Relaxed structures from a DFT study of these cases:
- the reaction O-H* + Ru(tmm)(CO)3 → O-Ru(CO)3(tmm·H)* (Ru(tmm)(CO)3 = tricarbonyl(trimethylenemethane)ruthenium) at a full inhibitor layer of 3-hexyne (bound by hexyne + H* → C6H11*; 2.5 per nm²), less one molecule per cell, on amorphous HfO2 with 6.7 OH per nm²
- tricarbonyl(trimethylenemethane)ruthenium adsorbed on a full inhibitor layer of 3-hexyne (bound by hexyne + H* → C6H11*; 2.5 per nm²), less one molecule per cell, on amorphous HfO2 with 6.7 OH per nm²
- the reaction Ru(tmm)(CO)3 → Ru(tmm)(CO)2* + CO (Ru(tmm)(CO)3 = tricarbonyl(trimethylenemethane)ruthenium) at a full inhibitor layer of 3-hexyne (bound by hexyne + H* → C6H11*; 2.5 per nm²), less one molecule per cell, on amorphous HfO2 with 6.7 OH per nm²
- the reaction Ru(tmm)(CO)3 → Ru(tmm)(CO)2* + CO (Ru(tmm)(CO)3 = tricarbonyl(trimethylenemethane)ruthenium) at a full inhibitor layer of 3-hexyne (bound by hexyne + H* → C6H11*; 2.5 per nm²) on amorphous HfO2 with 6.7 OH per nm²
- the reaction O-H* + Ru(tmm)(CO)3 → O-Ru(CO)3(tmm·H)* (Ru(tmm)(CO)3 = tricarbonyl(trimethylenemethane)ruthenium) at a full inhibitor layer of 3-hexyne (bound by hexyne + H* → C6H11*; 2.5 per nm²) on amorphous HfO2 with 6.7 OH per nm²
- tricarbonyl(trimethylenemethane)ruthenium adsorbed on a full inhibitor layer of 3-hexyne (bound by hexyne + H* → C6H11*; 2.5 per nm²) on amorphous HfO2 with 6.7 OH per nm²

They can include metastable forms and reference structures, such as a clean host or a free molecule. Learned potentials proposed many of the starting structures, and made any amorphous part.

A slab (C12H34Hf28O63), relaxed in r2SCAN+rVV10 with the first 49 atoms held:
137
Lattice="11.0452 0 0 -0.3012 10.8186 0 0 0 30" pbc="T T F"
H 3.936 6.808 6
O 4.147 7.473 6.655
H 0.503 1.544 7.021
H 2.618 3.776 7.005
O 1.034 0.885 7.479
O 1.971 3.436 7.627
H 6.892 8.544 7.691
O 1.544 9.102 7.87
O 9.528 8.735 8.066
Hf 3.057 7.979 8.209
H 4.377 10.627 8.22
O 2.018 6.307 8.3
O 4.565 9.685 8.312
O 6.901 8.257 8.61
Hf -0.088 9.996 8.559
O 10.165 4.413 8.75
Hf 2.333 1.742 8.914
O 4.261 1.958 8.916
Hf 1.026 4.792 8.981
H 6.879 6.044 8.958
O 9.872 0.572 9.287
O 6.962 5.309 9.578
O 7.571 2.533 9.751
Hf 8.725 8.243 9.782
O 1.72 0.124 9.932
Hf 5.617 9.168 10.042
O 1.548 3.061 10.13
Hf 8.717 4.309 10.109
O 3.958 7.954 10.117
Hf 5.618 2.347 10.356
O 9.403 6.454 10.389
O 10.53 9.066 10.431
O 5.564 0.263 10.567
Hf 8.797 1.012 10.78
O 7.66 9.826 10.836
O 0.983 5.385 10.872
O 5.046 4.194 10.951
O 6.887 7.56 10.973
O 9.74 2.813 11.216
Hf 6.206 5.764 11.69
O 1.466 8.172 11.661
Hf 0.733 10.249 11.7
Hf -0.152 6.857 11.828
Hf 0.517 3.438 11.92
O 7.726 4.499 11.956
O 4.279 2.079 12.061
O 6.846 1.814 12.203
Hf 3.387 7.977 12.179
O 5.192 9.052 12.168
O 9.948 0.167 12.268
O 0.977 1.476 12.338
O 4.173 6.115 12.329
Hf 5.164 0.304 12.64
O 10.292 5.039 12.59
O 2.791 10.179 12.551
Hf 4.027 4.001 12.774
O 9.408 8.095 12.8
Hf 7.382 8.69 12.753
O 2.085 3.879 13.15
O 6.753 6.876 13.47
O 6.698 10.455 13.496
Hf 7.477 3.128 13.602
O 5.782 4.268 13.599
O 0.446 9.904 13.728
O 0.405 6.863 13.913
Hf 10.781 1.061 13.987
O -0.077 3.154 14.214
O 3.017 8.109 14.247
O 8.856 1.734 14.29
O 4.443 0.114 14.533
Hf 10.236 5.151 14.575
O 8.284 4.707 14.82
Hf 10.159 8.598 14.751
Hf 2.25 10.082 14.756
H 5.761 4.923 14.893
O 7.925 8.751 14.859
O 6.524 1.867 15.015
O 3.187 5.206 14.999
O 1.564 1.225 15.064
Hf 1.851 3.322 15.144
Hf 7.905 0.14 15.155
O 3.891 2.873 15.233
Hf 7.454 6.66 15.386
Hf 1.931 6.801 15.38
O 9.618 10.518 15.387
O 9.489 6.831 15.605
O 0.745 5.041 15.824
O 5.846 5.358 15.819
O 0.989 8.621 15.862
Hf 4.918 1.35 16.065
O 3.107 10.708 16.697
O 6.59 0.062 16.777
Hf 4.182 4.649 16.774
O 6.967 7.43 17.138
O 2.354 3.555 17.223
O 2.989 6.449 17.169
H 6.192 10.109 17.382
H 2.511 10.799 17.446
O 5.055 2.816 17.545
H 1.683 4.117 17.627
H 9.365 8.796 17.607
H 7.211 4.609 17.966
H 3.184 6.887 18.001
H 4.833 8.537 17.977
H 8.764 2.577 18.21
H 5.706 3.004 18.25
C 6.827 8.027 18.314
O 4.849 5.321 18.578
C 9.113 9.004 18.648
C 5.67 8.629 18.67
H 8.739 10.03 18.705
C 6.994 4.471 19.026
H 8.477 6.992 19.106
H 4.969 0.377 19.229
C 8.072 8.006 19.157
H 10.038 8.945 19.225
C 8.516 2.502 19.274
H 7.699 1.78 19.367
C 5.767 4.865 19.439
H 3.405 9.991 19.498
H 9.387 2.099 19.796
C 8.102 3.87 19.83
H 8.979 4.532 19.81
C 4.343 10.391 19.894
C 5.398 9.292 19.991
H 7.833 8.207 20.202
H 3.399 3.819 20.283
H 6.317 9.717 20.403
H 5.056 8.548 20.725
H 4.65 2.703 20.828
C 5.257 4.787 20.849
H 4.435 0.01 20.872
H 7.82 3.765 20.88
C 4.206 3.685 21.005
H 4.806 5.757 21.083
H 6.076 4.631 21.553
H 3.775 3.687 22.008

A slab (C19H40Hf28O66Ru), relaxed in r2SCAN+rVV10 with the first 49 atoms held:
154
Lattice="11.0452 0 0 -0.3012 10.8186 0 0 0 30" pbc="T T F"
H 3.936 6.808 6
O 4.147 7.473 6.655
H 0.503 1.544 7.021
H 2.618 3.776 7.005
O 1.034 0.885 7.479
O 1.971 3.436 7.627
H 6.892 8.544 7.691
O 1.544 9.102 7.87
O 9.528 8.735 8.066
Hf 3.057 7.979 8.209
H 4.377 10.627 8.22
O 2.018 6.307 8.3
O 4.565 9.685 8.312
O 6.901 8.257 8.61
Hf -0.088 9.996 8.559
O 10.165 4.413 8.75
Hf 2.333 1.742 8.914
O 4.261 1.958 8.916
Hf 1.026 4.792 8.981
H 6.879 6.044 8.958
O 9.872 0.572 9.287
O 6.962 5.309 9.578
O 7.571 2.533 9.751
Hf 8.725 8.243 9.782
O 1.72 0.124 9.932
Hf 5.617 9.168 10.042
O 1.548 3.061 10.13
Hf 8.717 4.309 10.109
O 3.958 7.954 10.117
Hf 5.618 2.347 10.356
O 9.403 6.454 10.389
O 10.53 9.066 10.431
O 5.564 0.263 10.567
Hf 8.797 1.012 10.78
O 7.66 9.826 10.836
O 0.983 5.385 10.872
O 5.046 4.194 10.951
O 6.887 7.56 10.973
O 9.74 2.813 11.216
Hf 6.206 5.764 11.69
O 1.466 8.172 11.661
Hf 0.733 10.249 11.7
Hf -0.152 6.857 11.828
Hf 0.517 3.438 11.92
O 7.726 4.499 11.956
O 4.279 2.079 12.061
O 6.846 1.814 12.203
Hf 3.387 7.977 12.179
O 5.192 9.052 12.168
O 9.965 0.177 12.261
O 4.175 6.12 12.349
O 0.993 1.486 12.355
Hf 5.17 0.306 12.631
O 10.281 5.036 12.578
O 2.784 10.187 12.555
Hf 4.031 3.97 12.824
O 9.397 8.106 12.803
Hf 7.374 8.683 12.76
O 2.069 3.943 13.158
O 6.76 6.868 13.481
O 6.704 10.459 13.486
Hf 7.48 3.148 13.586
O 5.803 4.3 13.611
O 0.446 9.911 13.732
O 0.393 6.886 13.891
Hf 10.787 1.07 13.99
O -0.073 3.158 14.236
O 3.018 8.123 14.237
O 8.859 1.742 14.279
O 4.456 0.099 14.523
Hf 10.237 5.157 14.554
Hf 10.145 8.604 14.747
Hf 2.254 10.087 14.746
O 8.289 4.704 14.843
O 7.9 8.744 14.882
O 6.532 1.893 14.997
O 3.892 2.846 15.016
H 5.74 4.91 14.989
Hf 7.9 0.155 15.142
O 1.554 1.222 15.108
O 3.188 5.208 15.066
Hf 1.855 3.346 15.176
Hf 7.451 6.635 15.398
Hf 1.925 6.82 15.35
O 9.605 10.52 15.378
O 9.493 6.832 15.599
O 0.748 5.085 15.779
O 5.83 5.353 15.901
O 0.986 8.623 15.859
Hf 4.9 1.415 15.988
O 3.178 10.698 16.688
O 6.59 0.126 16.764
Hf 4.093 4.728 16.871
O 3.079 6.63 17.106
O 2.388 3.589 17.19
O 7.095 7.333 17.223
H 6.145 10.127 17.29
H 4.842 8.459 17.38
O 5.033 2.865 17.515
H 2.7 10.621 17.515
O 0.484 0.039 17.733
H 10.738 5.982 17.655
C 0.965 1.053 17.931
H 9.929 3.788 17.93
H 3.306 7.127 17.897
H 9.329 8.548 18.052
H 5.638 2.975 18.265
H 1.296 6.345 18.342
C 6.655 7.998 18.28
C 5.435 8.584 18.286
H 6.993 4.352 18.497
C 0.297 5.975 18.557
H 8.545 9.971 18.749
C 10.505 3.621 18.836
O 4.596 5.333 18.762
H 2.732 9.021 18.752
Ru 1.541 2.647 18.878
C 8.864 8.946 18.957
C 0.319 4.657 19.248
H 4.798 10.428 19.173
H -0.157 6.665 19.279
C 7.675 8.08 19.381
C 4.793 9.354 19.399
C 3.269 2.087 19.489
H 10.033 2.958 19.547
C 6.67 4.504 19.528
H 8.013 7.059 19.586
H 8.013 2.136 19.748
C 5.462 5.071 19.739
C 3.344 8.931 19.655
H 9.627 8.985 19.738
H 3.293 7.886 19.975
O 4.177 1.685 20.055
C 1.308 4.443 20.244
H 2.082 5.202 20.315
H 7.231 8.471 20.298
H 5.364 9.248 20.325
C 0.871 1.758 20.363
H 8.619 4.542 20.399
H 2.878 9.539 20.435
C 7.633 4.106 20.601
C 7.772 2.583 20.717
H 6.831 2.136 21.043
H 4.212 6.244 20.969
C 4.996 5.499 21.116
H 1.059 3.976 21.189
O 0.475 1.187 21.274
H 8.551 2.295 21.43
H 3.613 3.876 21.544
H 7.322 4.507 21.568
H 5.815 6.008 21.632
C 4.47 4.369 22.002
H 5.233 3.609 22.17
H 4.156 4.756 22.974
